Relaxed structures from a DFT study of the aqueous cleavage of the Ge-Si bond of GeHF2-SiH3 (a cluster model of SiGe) by F⁻; 3 further explicit waters

They can include metastable forms and fragments. Learned potentials proposed many of the starting structures.

The reactants' complex (3 F, 1 Ge, 10 H, 3 O and 1 Si atoms, charge -1, singlet), relaxed in B3LYP-D4 in a continuum of water:
18
pbc="F F F"
F 2.416 -1.326 -1.614
Ge 0.724 -0.659 -1.422
F 0.428 -0.62 -3.213
Si 1.012 1.57 -0.656
F -2.639 -0.031 0.924
O -1.731 0.122 -1.415
O 1.497 -0.836 1.25
O -0.851 -0.644 2.596
H -0.035 -1.886 -0.93
H 2.449 1.805 -0.378
H 0.557 2.488 -1.73
H 0.203 1.776 0.564
H -1.958 0.996 -1.765
H -2.114 0.091 -0.474
H 0.648 -0.786 1.763
H 1.778 -1.76 1.323
H -0.808 0.08 3.239
H -1.577 -0.378 1.939

The products' complex (3 F, 1 Ge, 10 H, 3 O and 1 Si atoms, charge -1, singlet), relaxed in B3LYP-D4 in a continuum of water:
18
pbc="F F F"
F 0.522 -1.363 -1.537
Ge -0.031 0.374 -2.135
F -0.631 1.984 -2.861
Si 0.603 1.928 1.598
F -0.462 -0.425 -3.684
O 0.999 -2.258 0.922
O -1.634 -1.439 1.094
O -1.37 0.426 -0.957
H 1.389 0.898 -1.949
H 1.296 0.707 1.122
H -0.715 1.568 2.171
H 1.43 2.577 2.647
H -2.194 -2.194 0.858
H 0.94 -1.913 0
H -1.388 -0.317 -0.308
H -0.722 -1.811 1.159
H 0.423 2.871 0.468
H 1.546 -1.611 1.393

An intermediate (3 F, 1 Ge, 10 H, 3 O and 1 Si atoms, charge -1, singlet), relaxed in B3LYP-D4 in a continuum of water:
18
pbc="F F F"
F -0.03 -1.762 -0.989
Ge 1.63 -0.737 -0.595
F 3.227 0.197 -0.058
Si 0.626 1.136 -1.689
F -1.156 2.37 2.078
O -2.447 -1.089 -0.2
O -1.161 -0.046 1.971
O 1.227 -0.997 1.183
H 2.446 -1.876 -1.225
H 0.369 0.786 -3.11
H 1.494 2.34 -1.639
H -0.67 1.442 -1.033
H -2.784 -0.41 -0.803
H -1.566 -1.351 -0.571
H -1.155 1.352 2.015
H -1.739 -0.363 1.23
H 1.943 -0.61 1.713
H -0.255 -0.38 1.721

An intermediate (3 F, 1 Ge, 10 H, 3 O and 1 Si atoms, charge -1, singlet), relaxed in B3LYP-D4 in a continuum of water:
18
pbc="F F F"
F 0.676 0.675 -1.088
Ge 1.209 -0.656 0.259
F 2.673 -1.134 -0.77
Si 2.096 1.272 1.416
F 0.066 -1.732 -0.82
O -2.416 -1.256 -1.717
O -1.893 1.305 -0.729
O -0.797 -0.139 1.308
H 1.259 -1.869 1.255
H 3.259 1.852 0.687
H 1.077 2.346 1.563
H 2.565 0.912 2.786
H -2.411 -1.352 -2.681
H -1.493 -1.465 -1.434
H -2.272 0.504 -1.156
H -0.946 1.255 -0.993
H -1.331 0.431 0.694
H -1.321 -0.948 1.422

An intermediate (3 F, 1 Ge, 10 H, 3 O and 1 Si atoms, charge -1, singlet), relaxed in B3LYP-D4 in a continuum of water:
18
pbc="F F F"
F -1.098 -4.055 0.481
Ge -0.866 -2.252 0.702
F -0.17 -2.536 2.31
Si -1.471 1.545 -1.44
F 0.392 -2.25 -0.553
O 2.131 0.248 1.525
O 1.909 1.605 -0.813
O -0.397 -0.321 1.056
H -2.308 -1.861 0.436
H -2.903 1.05 -1.29
H -1.323 1.312 -2.937
H -1.761 3.038 -1.48
H 2.709 -0.522 1.41
H 2.214 0.768 0.685
H 0.924 1.513 -0.884
H 2.062 2.562 -0.769
H -0.615 0.303 0.275
H 0.572 -0.148 1.286
